Relaxed structures from a DFT study of gaseous CF3SH; name: trifluoromethanethiol

They can include metastable forms and fragments. An ion may have rearranged or come apart. Learned potentials proposed many of the starting structures.

The neutral form of the molecule with SMILES FC(F)(F)S (1 C, 3 F, 1 H and 1 S atoms, singlet), relaxed in ωB97X-D3(BJ):
6
pbc="F F F"
F -0.388 1.541 -0.553
C -0.301 0.299 -0.061
F -0.738 0.321 1.205
F -1.144 -0.481 -0.752
S 1.413 -0.242 -0.195
H 1.159 -1.437 0.355

The cation of the molecule with SMILES FC(F)(F)S (1 C, 3 F, 1 H and 1 S atoms, charge +1, doublet), relaxed in ωB97X-D3(BJ):
6
pbc="F F F"
F -0.42 1.558 -0.528
C -0.394 0.347 -0.057
F -0.698 0.298 1.212
F -1.107 -0.481 -0.771
S 1.437 -0.252 -0.199
H 1.182 -1.469 0.343

The anion of the molecule with SMILES FC(F)(F)S (1 C, 3 F, 1 H and 1 S atoms, charge -1, doublet), relaxed in ωB97X-D3(BJ):
6
pbc="F F F"
F -0.247 1.388 -1.977
C -0.295 0.672 -0.803
F 0.231 -1.17 2.381
F -1.354 -0.189 -0.956
S 1.176 0.067 -0.182
H 0.489 -0.768 1.537

The neutral form of the molecule with SMILES F[C](F)S (1 C, 2 F, 1 H and 1 S atoms, doublet), relaxed in ωB97X-D3(BJ):
5
pbc="F F F"
F -0.468 1.365 -0.952
C -0.327 0.437 -0.009
F -1.438 -0.297 0.072
S 1.205 -0.429 -0.135
H 1.029 -1.076 1.024

The cation of the molecule with SMILES F[C](F)S (1 C, 2 F, 1 H and 1 S atoms, charge +1, singlet), relaxed in ωB97X-D3(BJ):
5
pbc="F F F"
F -0.468 1.406 -0.848
C -0.28 0.353 -0.179
F -1.319 -0.125 0.357
S 1.243 -0.305 -0.052
H 0.824 -1.329 0.722

The anion of the molecule with SMILES F[C](F)S (1 C, 2 F, 1 H and 1 S atoms, charge -1, singlet), relaxed in ωB97X-D3(BJ):
5
pbc="F F F"
F -1.008 -1.033 -0.438
C -0.715 -0.023 0.532
F -0.95 1.148 -0.256
S 1.129 -0.089 0.724
H 1.545 -0.003 -0.562

The neutral form of the molecule with SMILES FC(F)(F)[S] (1 C, 3 F and 1 S atoms, doublet), relaxed in ωB97X-D3(BJ):
5
pbc="F F F"
F -0.592 -0.601 -1.059
C -0.07 0.013 0.013
F -0.459 1.293 -0.007
F -0.597 -0.54 1.111
S 1.719 -0.165 -0.057

The cation of the molecule with SMILES FC(F)(F)[S] (1 C, 3 F and 1 S atoms, charge +1, singlet), relaxed in ωB97X-D3(BJ):
5
pbc="F F F"
F 0.179 0.551 -1.251
C -0.461 0.111 -0.263
F 1.751 -0.304 0.738
F -1.723 0.132 -0.345
S 0.254 -0.489 1.121

The anion of the molecule with SMILES FC(F)(F)[S] (1 C, 3 F and 1 S atoms, charge -1, singlet), relaxed in ωB97X-D3(BJ):
5
pbc="F F F"
F -0.633 -0.593 -1.073
C 0.009 -0.001 0
F -0.486 1.291 -0.015
F -0.626 -0.565 1.091
S 1.736 -0.132 -0.004
